Relaxed crystal structures

FeMo3S4 (P-1), relaxed in r2SCAN:
{"group": "P-1", "cell": {"a": 6.486, "b": 6.513, "c": 6.526, "alpha": 98.14, "beta": 91.7, "gamma": 95.35}, "sites": [["Fe", "2i", -0.0136, 0.1486, 0.411], ["Mo", "2i", 0.2256, 0.4108, 0.0475], ["Mo", "2i", 0.4161, 0.5377, 0.7279], ["Mo", "2i", 0.4558, 0.7766, 0.0988], ["S", "2i", 0.1391, 0.7228, 0.8887], ["S", "2i", 0.2043, 0.1873, 0.7119], ["S", "2i", 0.2659, 0.6399, 0.3818], ["S", "2i", 0.361, 0.1402, 0.2261]]}

K2Mo3S4 (R-3), relaxed in r2SCAN:
{"group": "R-3", "cell": {"a": 10.674, "c": 12.459}, "sites": [["K", "3b", 0, 0, 0.5], ["K", "9e", 0.5, 0, 0], ["Mo", "18f", 0.16, 0.1052, 0.0852], ["S", "18f", 0.6972, 0.8045, 0.0815], ["S", "6c", 0, 0, 0.2423]]}

CsMoS2 (P-43m), relaxed in r2SCAN:
{"group": "P-43m", "cell": {"a": 9.028}, "sites": [["Cs", "3d", 0.5, 0, 0], ["Cs", "1b", 0.5, 0.5, 0.5], ["Mo", "4e", 0.1104, 0.1104, 0.1104], ["S", "4e", 0.8543, 0.8543, 0.8543], ["S", "4e", 0.2533, 0.2533, 0.2533]]}

YMoS3 (R-3), relaxed in r2SCAN:
{"group": "R-3", "cell": {"a": 6.69, "c": 19.708}, "sites": [["Y", "6c", 0, 0, 0.334], ["Mo", "6c", 0, 0, 0.0557], ["S", "18f", 0.3384, 0.0014, 0.0828]]}

KMoS2 (P2/m), relaxed in r2SCAN:
{"group": "P2/m", "cell": {"a": 7.467, "b": 4.055, "c": 8.747, "beta": 107.52}, "sites": [["K", "1e", 0.5, 0.5, 0], ["K", "1f", 0, 0.5, 0.5], ["Mo", "2m", 0.0567, 0, 0.133], ["S", "2m", 0.7996, 0, 0.213], ["S", "2n", 0.2169, 0.5, 0.2186]]}

RbMoS2 (P21/m), relaxed in r2SCAN:
{"group": "P2_1/m", "cell": {"a": 6.12, "b": 3.782, "c": 7.954, "beta": 107.52}, "sites": [["Rb", "2e", 0.2279, 0.25, 0.4812], ["Mo", "2e", 0.7095, 0.25, 0.9929], ["S", "2e", 0.0343, 0.25, 0.8409], ["S", "2e", 0.4909, 0.25, 0.1995]]}

RbMoS2 (P21/m), relaxed in r2SCANh:
{"group": "P2_1/m", "cell": {"a": 6.436, "b": 3.816, "c": 7.777, "beta": 106.86}, "sites": [["Rb", "2e", 0.2407, 0.25, 0.4938], ["Mo", "2e", 0.7372, 0.25, 0.9972], ["S", "2e", 0.0298, 0.25, 0.8318], ["S", "2e", 0.4805, 0.25, 0.1868]]}

AlMoS3 (R-3), relaxed in r2SCAN:
{"group": "R-3", "cell": {"a": 6.215, "c": 18.913}, "sites": [["Al", "6c", 0, 0, 0.3338], ["Mo", "6c", 0, 0, 0.0573], ["S", "18f", 0.37, 0.0017, 0.0772]]}

LaMoS3 (R-3), relaxed in r2SCAN:
{"group": "R-3", "cell": {"a": 7.054, "c": 19.714}, "sites": [["La", "6c", 0, 0, 0.3361], ["Mo", "6c", 0, 0, 0.0557], ["S", "18f", 0.3231, 0.0054, 0.0829]]}

YMoS3 (P-31m), relaxed in r2SCAN:
{"group": "P-31m", "cell": {"a": 6.687, "c": 6.63}, "sites": [["Y", "2c", "1/3", "2/3", 0], ["Mo", "2e", 0, 0, 0.1653], ["S", "6k", 0.3376, 0, 0.2464]]}
